Relaxed structures from a DFT study of As on In's site at the inversion domain boundary of the type IDB* on (10-10) in InN (P63mc)

They can include metastable forms and reference structures, such as a clean host or a free molecule. Learned potentials proposed many of the starting structures, and made any amorphous part.

A guest at one site (AsIn143N144), relaxed in r2SCAN:
288
Lattice="10.6427 0 0 0 11.4441 0 0 0 36.9844" pbc="T T T"
In 3.569 5.708 0.934
In 10.622 5.708 0.934
In 0.028 0.03 1.038
In 3.52 0.03 1.038
N 3.559 3.534 0.962
N 10.631 3.534 0.962
N 7.095 3.572 0.961
In 7.095 5.746 0.962
N 0.012 9.312 0.979
N 3.536 9.312 0.979
N 7.095 9.273 0.981
In 7.095 11.44 0.98
N 1.774 6.342 1.86
In 1.774 8.518 1.95
N 5.323 0.699 1.997
N 8.868 0.699 1.997
In 5.331 2.867 1.982
In 8.859 2.867 1.982
In 1.774 2.995 2.044
N 5.32 6.427 1.987
N 8.871 6.427 1.987
In 5.308 8.597 2.002
In 8.882 8.597 2.002
N 1.774 0.779 2.248
As 1.774 0.042 4.039
In 5.275 0.034 4.037
In 8.916 0.034 4.037
N 5.332 3.53 4.03
N 8.859 3.53 4.03
N 1.774 3.77 4.034
In 5.347 5.707 4.035
In 8.844 5.707 4.035
In 1.774 6.018 4.039
N 1.774 8.386 4.037
N 5.309 9.317 4.05
N 8.881 9.317 4.049
N 0.214 0.779 4.929
N 3.334 0.779 4.929
N 7.095 0.684 5.046
In 0.051 2.993 5.023
In 3.497 2.993 5.023
In 7.095 8.606 5.047
In 7.095 2.854 5.058
N 3.65 6.339 5.127
N 10.54 6.339 5.127
N 7.095 6.441 5.054
In 3.585 8.513 5.076
In 10.606 8.513 5.076
In 0.036 0.031 7.055
In 3.512 0.031 7.055
N 0.006 3.545 7.113
N 3.542 3.545 7.113
N 7.095 3.584 7.095
In 7.095 5.756 7.11
N -0.001 9.317 7.089
N 3.549 9.317 7.089
N 7.095 9.284 7.107
In 7.095 11.442 7.105
In 3.561 5.711 7.153
In 10.63 5.711 7.153
N 5.298 0.689 8.047
N 8.893 0.689 8.047
N 1.774 0.684 8.097
In 1.774 2.887 8.112
In 5.326 2.897 8.089
In 8.864 2.897 8.089
N 1.774 6.414 8.113
N 5.331 6.413 8.132
N 8.86 6.413 8.132
In 1.774 8.621 8.088
In 5.315 8.619 8.104
In 8.876 8.619 8.104
In 5.311 0.657 10.231
In 8.88 0.657 10.231
N 5.322 2.861 10.249
N 8.869 2.861 10.249
In 1.774 0.656 10.261
N 1.774 2.862 10.268
In 1.774 6.397 10.271
In 5.328 6.395 10.282
In 8.862 6.395 10.282
N 1.774 8.603 10.255
N 5.32 8.604 10.266
N 8.87 8.604 10.266
N 7.095 -0.001 11.232
In 3.551 3.546 11.247
In 7.095 3.539 11.244
In 10.64 3.546 11.247
N 0 5.712 11.27
N 3.548 5.712 11.27
N 7.095 5.705 11.282
In 0.002 9.269 11.255
In 3.546 9.269 11.255
In 7.095 9.277 11.252
N 3.55 11.434 11.258
N 10.64 11.434 11.258
In 3.55 0.695 13.309
In 7.095 0.693 13.295
In 10.641 0.695 13.309
N 3.55 2.862 13.306
N 7.095 2.859 13.303
N 10.641 2.862 13.306
In 0.001 6.413 13.32
In 3.547 6.413 13.32
In 7.095 6.415 13.325
N 0.001 8.582 13.311
N 3.547 8.582 13.311
N 7.095 8.585 13.308
N 1.774 0 14.326
N 5.325 -0.001 14.324
N 8.865 -0.001 14.324
In 1.774 3.548 14.328
In 5.323 3.549 14.329
In 8.867 3.549 14.329
N 1.774 5.719 14.337
N 5.321 5.72 14.339
N 8.87 5.72 14.339
In 1.774 9.272 14.333
In 5.321 9.271 14.331
In 8.869 9.271 14.331
In 1.774 0.69 16.379
In 5.323 0.69 16.376
In 8.867 0.69 16.376
N 1.774 2.861 16.379
N 5.322 2.86 16.38
N 8.869 2.86 16.38
In 1.774 6.412 16.386
In 5.321 6.412 16.387
In 8.87 6.412 16.387
N 1.774 8.583 16.383
N 5.322 8.584 16.382
N 8.869 8.584 16.382
N -0.001 0.001 17.403
N 3.549 0.001 17.403
N 7.095 0 17.404
In 0 3.55 17.404
In 3.548 3.55 17.404
In 7.095 3.55 17.405
N 0.001 5.721 17.409
N 3.547 5.721 17.409
N 7.095 5.722 17.409
In 0 9.273 17.407
In 3.548 9.273 17.407
In 7.095 9.273 17.407
In 0 0.69 19.454
In 3.548 0.69 19.454
In 7.095 0.69 19.454
N 0 2.861 19.454
N 3.548 2.861 19.454
N 7.095 2.861 19.455
In 0 6.412 19.458
In 3.548 6.412 19.458
In 7.095 6.412 19.458
N 0 8.584 19.456
N 3.548 8.584 19.456
N 7.095 8.584 19.456
N 1.774 0.001 20.48
N 5.322 0.001 20.48
N 8.869 0.001 20.48
In 1.774 3.552 20.478
In 5.321 3.552 20.478
In 8.869 3.552 20.478
N 1.774 5.723 20.482
N 5.321 5.723 20.482
N 8.869 5.723 20.482
In 1.774 9.275 20.48
In 5.322 9.274 20.48
In 8.869 9.274 20.48
In 1.774 0.69 22.532
In 5.322 0.69 22.532
In 8.869 0.69 22.532
N 1.774 2.861 22.528
N 5.322 2.861 22.528
N 8.869 2.861 22.528
In 1.774 6.412 22.532
In 5.322 6.412 22.532
In 8.869 6.412 22.532
N 1.774 8.584 22.53
N 5.322 8.584 22.53
N 8.869 8.584 22.53
In 0 3.556 23.546
In 3.548 3.556 23.546
In 7.095 3.556 23.546
In 0 9.279 23.548
In 3.548 9.279 23.548
In 7.095 9.279 23.548
N 0 0.003 23.556
N 3.548 0.003 23.556
N 7.095 0.002 23.556
N 0 5.724 23.554
N 3.548 5.724 23.554
N 7.095 5.724 23.554
In 0 0.688 25.615
In 3.548 0.688 25.615
In 7.095 0.688 25.614
N 0 2.853 25.596
N 3.548 2.853 25.596
N 7.095 2.853 25.596
In 0 6.411 25.611
In 3.548 6.411 25.611
In 7.095 6.411 25.611
N 0 8.577 25.599
N 3.548 8.577 25.599
N 7.095 8.577 25.599
N 1.774 0.015 26.609
N 5.322 0.016 26.611
N 8.869 0.016 26.611
In 1.774 3.529 26.597
In 5.322 3.528 26.597
In 8.869 3.528 26.597
N 1.774 5.736 26.602
N 5.321 5.735 26.601
N 8.869 5.735 26.601
In 1.774 9.252 26.602
In 5.322 9.253 26.602
In 8.869 9.253 26.602
In 1.774 0.033 28.771
In 5.323 0.032 28.774
In 8.868 0.032 28.774
N 1.774 3.547 28.758
N 5.322 3.547 28.759
N 8.869 3.547 28.759
In 1.774 5.755 28.763
In 5.321 5.756 28.762
In 8.87 5.756 28.762
N 1.774 9.27 28.763
N 5.322 9.271 28.764
N 8.869 9.271 28.764
N 0 0.707 29.776
N 3.548 0.707 29.776
N 7.095 0.706 29.784
In 0 2.873 29.751
In 3.548 2.873 29.751
In 7.095 2.872 29.752
N 0 6.431 29.763
N 3.548 6.431 29.763
N 7.095 6.432 29.759
In 0 8.596 29.756
In 3.548 8.596 29.756
In 7.095 8.597 29.757
In 0.001 0.005 31.828
In 3.547 0.005 31.827
In 7.095 0.007 31.839
N 0 3.559 31.808
N 3.548 3.559 31.808
N 7.095 3.557 31.809
In 0 5.728 31.813
In 3.548 5.728 31.813
In 7.095 5.727 31.806
N 0.001 9.283 31.813
N 3.547 9.283 31.813
N 7.095 9.285 31.815
In 1.774 2.875 32.832
In 5.321 2.87 32.83
In 8.87 2.87 32.83
N 1.774 6.421 32.828
N 5.325 6.425 32.821
N 8.866 6.425 32.821
In 1.774 8.591 32.835
In 5.321 8.597 32.837
In 8.869 8.597 32.837
N 1.774 0.702 32.852
N 5.316 0.698 32.859
N 8.875 0.698 32.859
In 1.774 0.001 34.898
In 5.311 0.012 34.914
In 8.879 0.012 34.914
N 1.774 3.566 34.881
N 5.318 3.556 34.88
N 8.872 3.556 34.88
In 1.774 5.741 34.883
In 5.326 5.73 34.867
In 8.865 5.73 34.867
N 1.774 9.279 34.885
N 5.322 9.289 34.889
N 8.868 9.289 34.889
N 7.095 0.702 35.923
In 0.005 2.865 35.902
In 3.543 2.865 35.902
In 7.095 2.874 35.902
N 3.562 6.431 35.879
N 7.095 6.422 35.894
N 10.629 6.431 35.879
In 3.55 8.601 35.914
In 7.095 8.592 35.91
In 10.641 8.601 35.914
N 0.022 0.693 35.962
N 3.526 0.693 35.962

A guest at one site (AsIn143N144), relaxed in r2SCAN:
288
Lattice="10.6427 0 0 0 11.4441 0 0 0 36.9844" pbc="T T T"
In 7.094 0.009 0.964
N 0.021 3.546 0.989
N 3.524 3.546 0.989
N 7.094 3.565 0.971
In 0.009 5.734 0.974
In 3.536 5.734 0.974
In 7.094 5.733 0.961
N 3.549 9.29 0.981
N 7.094 9.284 0.975
N 10.639 9.29 0.981
In 3.564 11.441 1.008
In 10.624 11.441 1.008
N 5.322 0.717 1.997
N 8.866 0.717 1.997
In 1.773 2.875 2.028
In 5.324 2.887 1.987
In 8.865 2.887 1.987
N 5.317 6.408 1.994
N 8.872 6.408 1.994
N 1.773 6.475 2.008
In 1.773 8.634 1.976
In 5.327 8.573 1.987
In 8.861 8.573 1.987
N 1.773 0.608 2.284
As 1.773 0.004 4.038
In 5.316 0.002 4.011
In 8.872 0.002 4.01
N 1.773 3.602 4.04
In 5.31 5.734 4.045
In 8.878 5.734 4.045
In 1.773 5.763 4.041
N 5.32 9.296 4.036
N 8.868 9.296 4.036
N 1.773 9.587 4.04
N 5.3 3.542 4.052
N 8.888 3.542 4.052
N 0.248 0.608 4.911
N 3.298 0.608 4.911
N 7.094 0.701 5.042
In 0.032 2.869 5.036
In 3.514 2.869 5.036
N 0.011 6.48 5.05
N 3.534 6.481 5.05
In 7.094 2.876 5.059
N 7.094 6.416 5.052
In 3.558 8.638 5.061
In 7.094 8.581 5.058
In 10.63 8.637 5.061
In 0.038 0.001 7.115
In 3.508 0.001 7.115
In 7.094 0.006 7.104
N 0.006 3.56 7.072
N 3.54 3.56 7.072
N 7.094 3.578 7.098
In 0.001 5.741 7.104
In 3.545 5.741 7.104
In 7.094 5.741 7.118
N 0.009 9.298 7.103
N 3.537 9.298 7.103
N 7.094 9.29 7.1
N 5.296 0.7 8.041
N 8.893 0.7 8.041
N 1.773 0.715 8.098
In 1.773 2.921 8.114
In 5.318 2.91 8.09
In 8.87 2.91 8.09
N 1.773 6.391 8.108
N 5.313 6.409 8.099
N 8.875 6.409 8.099
In 1.773 8.593 8.114
In 5.321 8.614 8.106
In 8.867 8.614 8.106
In 5.312 0.662 10.236
In 8.877 0.662 10.236
N 5.318 2.865 10.244
N 8.87 2.865 10.244
In 1.773 0.675 10.274
N 1.773 2.878 10.263
In 1.773 6.376 10.278
In 5.319 6.387 10.268
In 8.869 6.387 10.268
N 1.773 8.584 10.265
N 5.318 8.594 10.259
N 8.87 8.594 10.259
In 7.094 3.54 11.243
N 7.094 11.438 11.229
In 3.552 3.545 11.257
In 10.636 3.545 11.257
N 3.55 5.708 11.27
N 7.094 5.706 11.26
N 10.638 5.708 11.27
In 0 9.266 11.257
In 3.546 9.266 11.257
In 7.094 9.27 11.25
N 3.549 11.432 11.253
N 10.64 11.432 11.253
In 3.549 0.689 13.313
In 7.094 0.69 13.296
In 10.639 0.689 13.313
N 3.548 2.856 13.308
N 7.094 2.857 13.298
N 10.64 2.856 13.308
In 3.547 6.412 13.322
In 7.094 6.411 13.314
In 10.641 6.412 13.322
N 3.547 8.58 13.31
N 7.094 8.581 13.303
N 10.642 8.58 13.31
In 1.773 3.545 14.332
In 5.323 3.545 14.33
In 8.865 3.545 14.33
N 1.773 5.716 14.335
N 5.323 5.717 14.334
N 8.866 5.717 14.334
In 1.773 9.268 14.334
In 5.322 9.267 14.332
In 8.866 9.267 14.332
N 1.773 11.44 14.327
N 5.325 11.439 14.324
N 8.863 11.439 14.324
In 1.773 0.687 16.38
In 5.322 0.686 16.378
In 8.866 0.686 16.378
N 1.773 2.857 16.381
N 5.321 2.857 16.38
N 8.867 2.857 16.38
In 1.773 6.408 16.386
In 5.321 6.409 16.385
In 8.867 6.409 16.385
N 1.773 8.58 16.383
N 5.321 8.58 16.381
N 8.867 8.58 16.381
In 3.547 3.547 17.405
In 7.094 3.547 17.407
In 10.641 3.547 17.405
N 3.547 5.718 17.408
N 7.094 5.718 17.409
N 10.641 5.718 17.408
In 3.547 9.27 17.407
In 7.094 9.27 17.408
In 10.641 9.27 17.407
N 3.548 11.441 17.403
N 7.094 11.441 17.405
N 10.64 11.441 17.403
In 3.547 0.688 19.454
In 7.094 0.688 19.455
In 10.641 0.688 19.454
N 3.547 2.859 19.455
N 7.094 2.859 19.456
N 10.641 2.859 19.455
In 3.547 6.41 19.457
In 7.094 6.41 19.458
In 10.641 6.41 19.457
N 3.547 8.581 19.456
N 7.094 8.581 19.457
N 10.641 8.581 19.456
N 1.773 0 20.48
N 5.32 -0.001 20.481
N 8.868 -0.001 20.481
In 1.773 3.55 20.479
In 5.32 3.55 20.479
In 8.868 3.55 20.479
N 1.773 5.721 20.482
N 5.32 5.721 20.482
N 8.868 5.721 20.482
In 1.773 9.273 20.48
In 5.32 9.273 20.48
In 8.868 9.273 20.48
In 1.773 0.689 22.532
In 5.32 0.689 22.532
In 8.868 0.689 22.532
N 1.773 2.861 22.529
N 5.32 2.861 22.53
N 8.868 2.861 22.53
In 1.773 6.411 22.532
In 5.32 6.411 22.533
In 8.868 6.411 22.533
N 1.773 8.583 22.53
N 5.32 8.583 22.53
N 8.868 8.583 22.53
In 3.547 3.556 23.547
In 7.094 3.556 23.547
In 10.642 3.556 23.547
In 3.547 9.278 23.548
In 7.094 9.278 23.549
In 10.642 9.278 23.548
N 3.547 0.002 23.556
N 7.094 0.002 23.556
N 10.642 0.002 23.556
N 3.546 5.724 23.556
N 7.094 5.724 23.556
N 10.642 5.724 23.556
In 3.547 0.689 25.614
In 7.094 0.689 25.614
In 10.641 0.689 25.614
N 3.547 2.855 25.598
N 7.094 2.855 25.598
N 10.641 2.855 25.598
In 3.547 6.412 25.613
In 7.094 6.412 25.613
In 10.641 6.412 25.613
N 3.547 8.578 25.599
N 7.094 8.578 25.6
N 10.641 8.578 25.599
N 1.773 0.016 26.607
N 5.321 0.017 26.61
N 8.867 0.017 26.61
In 1.773 3.53 26.599
In 5.321 3.53 26.6
In 8.867 3.53 26.6
N 1.773 5.737 26.604
N 5.321 5.737 26.605
N 8.868 5.737 26.605
In 1.773 9.253 26.6
In 5.321 9.254 26.602
In 8.868 9.254 26.602
In 1.773 0.035 28.769
In 5.322 0.035 28.772
In 8.866 0.035 28.772
N 1.773 3.55 28.761
N 5.322 3.55 28.763
N 8.867 3.55 28.763
In 1.773 5.757 28.765
In 5.321 5.758 28.766
In 8.867 5.758 28.766
N 1.773 9.273 28.762
N 5.321 9.273 28.764
N 8.867 9.273 28.764
N -0.001 0.71 29.774
N 3.546 0.71 29.774
N 7.094 0.71 29.783
In 3.547 2.876 29.752
In 7.094 2.876 29.757
In 10.641 2.876 29.752
N 3.547 6.433 29.767
N 7.094 6.433 29.771
N 10.642 6.433 29.767
In 3.547 8.598 29.754
In 7.094 8.599 29.758
In 10.642 8.598 29.754
In 0 0.008 31.822
In 3.545 0.008 31.822
In 7.094 0.01 31.835
N -0.001 3.562 31.811
N 3.546 3.562 31.811
N 7.094 3.562 31.818
In 3.547 5.73 31.815
In 7.094 5.731 31.82
In 10.641 5.73 31.815
N -0.001 9.285 31.813
N 3.546 9.285 31.813
N 7.094 9.287 31.818
In 1.773 2.874 32.83
In 5.318 2.875 32.835
In 8.871 2.875 32.835
N 1.773 6.425 32.835
N 5.319 6.426 32.838
N 8.869 6.426 32.838
In 1.773 8.596 32.83
In 5.319 8.598 32.834
In 8.869 8.598 32.834
N 1.773 0.702 32.851
N 5.313 0.703 32.856
N 8.875 0.703 32.856
In 1.773 0.004 34.894
In 5.309 0.014 34.902
In 8.879 0.014 34.902
N 1.773 3.563 34.884
N 5.314 3.56 34.892
N 8.874 3.56 34.892
In 1.773 5.733 34.879
In 5.319 5.732 34.883
In 8.87 5.732 34.883
N 1.773 9.281 34.889
N 5.316 9.289 34.891
N 8.873 9.289 34.891
N 7.094 0.703 35.913
In 0.006 2.876 35.909
In 3.539 2.876 35.909
In 7.094 2.873 35.901
N 0.002 6.419 35.916
N 3.544 6.419 35.916
N 7.094 6.426 35.904
In 0 8.588 35.903
In 3.546 8.588 35.903
In 7.094 8.595 35.9
N 0.022 0.702 35.964
N 3.524 0.702 35.964

A guest at one site (AsIn143N144), relaxed in r2SCAN:
288
Lattice="10.6427 0 0 0 11.4441 0 0 0 36.9844" pbc="T T T"
N 3.651 9.199 0.899
N 10.539 9.199 0.899
In 3.582 11.376 0.948
In 10.608 11.376 0.948
In 7.095 0.022 0.976
N 7.095 3.545 0.981
In 7.095 5.719 0.959
In 0.05 5.854 0.995
In 3.497 5.854 0.995
N 7.095 9.298 0.972
N 0.213 3.638 1.097
N 3.334 3.638 1.097
N 5.309 0.731 1.978
N 8.881 0.731 1.978
As 1.774 2.898 1.986
In 5.275 2.891 1.99
In 8.914 2.891 1.99
N 5.332 6.387 1.996
N 8.858 6.386 1.996
N 1.774 6.629 1.991
In 5.346 8.562 1.993
In 8.844 8.562 1.993
In 1.774 8.877 1.99
N 1.774 11.237 1.992
N 1.774 3.637 3.776
In 5.307 0.012 4.026
In 8.883 0.012 4.026
N 5.323 3.558 4.029
N 8.867 3.558 4.029
In 5.332 5.726 4.046
In 8.858 5.726 4.046
In 1.774 5.855 3.983
N 5.319 9.284 4.04
N 8.871 9.284 4.04
In 1.774 11.376 4.079
N 1.774 9.199 4.17
N 0.012 0.725 5.047
N 3.535 0.725 5.047
N 7.095 0.685 5.044
In 7.095 2.849 5.04
In 0.028 2.884 4.98
In 3.519 2.884 4.98
N 3.559 6.389 5.066
N 7.095 6.428 5.068
N 10.631 6.389 5.066
In 3.569 8.559 5.087
In 7.095 8.599 5.058
In 10.621 8.559 5.087
N 0.022 3.559 7.041
N 3.525 3.559 7.041
In 3.549 0.016 7.103
In 7.095 0.007 7.106
In 10.641 0.016 7.103
N 7.095 3.569 7.081
In 0.005 5.726 7.119
In 3.542 5.726 7.119
In 7.095 5.735 7.121
N 3.562 9.297 7.127
N 7.095 9.288 7.112
N 10.628 9.297 7.127
N 1.774 0.679 8.1
N 5.322 0.692 8.093
N 8.868 0.692 8.093
In 1.774 2.88 8.082
In 5.31 2.893 8.066
In 8.879 2.893 8.066
N 1.774 6.414 8.109
N 5.317 6.4 8.113
N 8.873 6.4 8.113
In 1.774 8.626 8.103
In 5.326 8.613 8.119
In 8.864 8.613 8.119
N 1.774 2.876 10.244
N 5.315 2.886 10.233
N 8.875 2.886 10.233
In 1.774 0.666 10.261
In 5.321 0.677 10.254
In 8.869 0.677 10.254
In 1.774 6.397 10.269
In 5.321 6.385 10.274
In 8.869 6.385 10.274
N 1.774 8.602 10.266
N 5.325 8.591 10.277
N 8.865 8.591 10.277
In 7.095 3.548 11.233
In 0.002 3.55 11.244
In 3.545 3.55 11.244
N 7.095 0.001 11.258
N 0.003 5.715 11.271
N 3.544 5.715 11.271
N 7.095 5.711 11.272
In 3.548 9.275 11.255
In 7.095 9.277 11.261
In 10.641 9.275 11.255
N 3.55 11.441 11.262
N 10.639 11.441 11.262
In -0.001 0.697 13.313
In 3.548 0.697 13.313
In 7.095 0.698 13.312
N 0 2.865 13.302
N 3.547 2.865 13.302
N 7.095 2.865 13.295
In 0 6.42 13.32
In 3.547 6.42 13.32
In 7.095 6.419 13.319
N 0 8.588 13.313
N 3.547 8.588 13.313
N 7.095 8.587 13.316
N 1.774 0.003 14.331
N 5.322 0.003 14.332
N 8.868 0.003 14.332
In 1.774 3.552 14.328
In 5.322 3.553 14.325
In 8.868 3.553 14.325
N 1.774 5.724 14.337
N 5.321 5.724 14.336
N 8.869 5.724 14.336
In 1.774 9.275 14.334
In 5.321 9.275 14.335
In 8.869 9.275 14.335
In 1.774 0.693 16.382
In 5.321 0.694 16.382
In 8.868 0.694 16.382
N 1.774 2.864 16.379
N 5.322 2.865 16.377
N 8.868 2.865 16.377
In 1.774 6.415 16.386
In 5.321 6.415 16.385
In 8.869 6.415 16.385
N 1.774 8.586 16.384
N 5.321 8.586 16.385
N 8.869 8.586 16.385
N 0 0.003 17.406
N 3.548 0.003 17.406
N 7.095 0.003 17.407
In -0.001 3.553 17.405
In 3.548 3.553 17.405
In 7.095 3.553 17.405
N 0 5.724 17.409
N 3.547 5.724 17.409
N 7.095 5.724 17.409
In 0 9.276 17.408
In 3.547 9.276 17.408
In 7.095 9.276 17.408
In 0 0.693 19.456
In 3.547 0.693 19.456
In 7.095 0.692 19.456
N 0 2.864 19.455
N 3.547 2.864 19.455
N 7.095 2.864 19.455
In 0 6.414 19.458
In 3.547 6.414 19.458
In 7.095 6.414 19.458
N 0 8.585 19.457
N 3.547 8.585 19.457
N 7.095 8.585 19.457
N 1.774 0.003 20.481
N 5.321 0.003 20.481
N 8.869 0.003 20.481
In 1.774 3.553 20.481
In 5.321 3.554 20.48
In 8.869 3.554 20.48
N 1.774 5.724 20.483
N 5.321 5.724 20.483
N 8.869 5.724 20.483
In 1.774 9.276 20.48
In 5.321 9.276 20.48
In 8.869 9.276 20.48
In 1.774 0.691 22.533
In 5.321 0.691 22.532
In 8.869 0.691 22.532
N 1.774 2.863 22.532
N 5.321 2.863 22.531
N 8.869 2.863 22.531
In 1.774 6.412 22.534
In 5.321 6.412 22.534
In 8.869 6.412 22.534
N 1.774 8.584 22.529
N 5.321 8.584 22.529
N 8.869 8.584 22.529
In 0 9.279 23.547
In 3.547 9.279 23.547
In 7.095 9.279 23.547
N 0 0.003 23.555
N 3.547 0.003 23.555
N 7.095 0.003 23.555
In -0.001 3.557 23.551
In 3.548 3.557 23.551
In 7.095 3.557 23.55
N 0 5.725 23.557
N 3.547 5.725 23.557
N 7.095 5.725 23.557
In 0 0.69 25.613
In 3.547 0.69 25.613
In 7.095 0.69 25.612
N 3.548 2.855 25.603
N 7.095 2.855 25.601
N 10.642 2.855 25.603
In -0.001 6.409 25.615
In 3.548 6.409 25.615
In 7.095 6.409 25.615
N 0 8.575 25.596
N 3.547 8.575 25.596
N 7.095 8.575 25.596
N 1.774 0.016 26.605
N 5.321 0.017 26.606
N 8.869 0.017 26.606
In 1.774 3.527 26.605
In 5.323 3.526 26.608
In 8.867 3.526 26.608
N 1.774 5.734 26.607
N 5.321 5.733 26.607
N 8.868 5.733 26.607
In 1.774 9.252 26.596
In 5.321 9.254 26.596
In 8.869 9.254 26.596
In 1.774 0.034 28.767
In 5.322 0.034 28.768
In 8.868 0.034 28.768
N 1.774 3.547 28.769
N 5.325 3.547 28.773
N 8.865 3.547 28.773
In 1.774 5.754 28.768
In 5.322 5.754 28.768
In 8.868 5.754 28.768
N 1.774 9.27 28.756
N 5.32 9.271 28.755
N 8.87 9.271 28.755
In 0 8.595 29.747
In 3.547 8.595 29.747
In 7.095 8.595 29.742
N 0 0.708 29.77
N 3.547 0.708 29.77
N 7.095 0.71 29.772
In 3.549 2.873 29.763
In 7.095 2.874 29.777
In 10.641 2.873 29.763
N -0.001 6.43 29.767
N 3.548 6.43 29.767
N 7.095 6.428 29.771
In -0.001 0.003 31.82
In 3.548 0.003 31.82
In 7.095 0.009 31.823
N 0 3.559 31.824
N 3.547 3.559 31.824
N 7.095 3.554 31.848
In -0.001 5.728 31.817
In 3.548 5.728 31.817
In 7.095 5.723 31.82
N 3.549 9.281 31.801
N 7.095 9.286 31.792
N 10.64 9.281 31.801
N 1.774 0.694 32.843
N 5.319 0.705 32.839
N 8.871 0.705 32.839
In 1.774 2.862 32.841
N 1.774 6.426 32.827
N 5.322 6.417 32.837
N 8.868 6.417 32.837
In 1.774 8.599 32.823
In 5.328 8.592 32.817
In 8.862 8.592 32.817
In 5.31 2.872 32.865
In 8.88 2.872 32.865
In 1.774 0.012 34.9
In 5.314 0.011 34.887
In 8.876 0.011 34.887
N 1.774 3.556 34.891
N 5.297 3.553 34.939
N 8.893 3.553 34.939
In 1.774 5.723 34.869
In 5.325 5.728 34.888
In 8.865 5.728 34.888
N 1.774 9.285 34.873
N 5.331 9.287 34.854
N 8.859 9.287 34.854
N 0 0.726 35.921
N 3.547 0.726 35.921
N 7.095 0.69 35.905
In 7.095 2.852 35.916
N 0.004 6.393 35.891
N 3.544 6.393 35.891
N 7.095 6.432 35.905
In 3.561 8.566 35.865
In 7.095 8.611 35.906
In 10.629 8.566 35.865
In 0.038 2.888 35.965
In 3.509 2.888 35.965
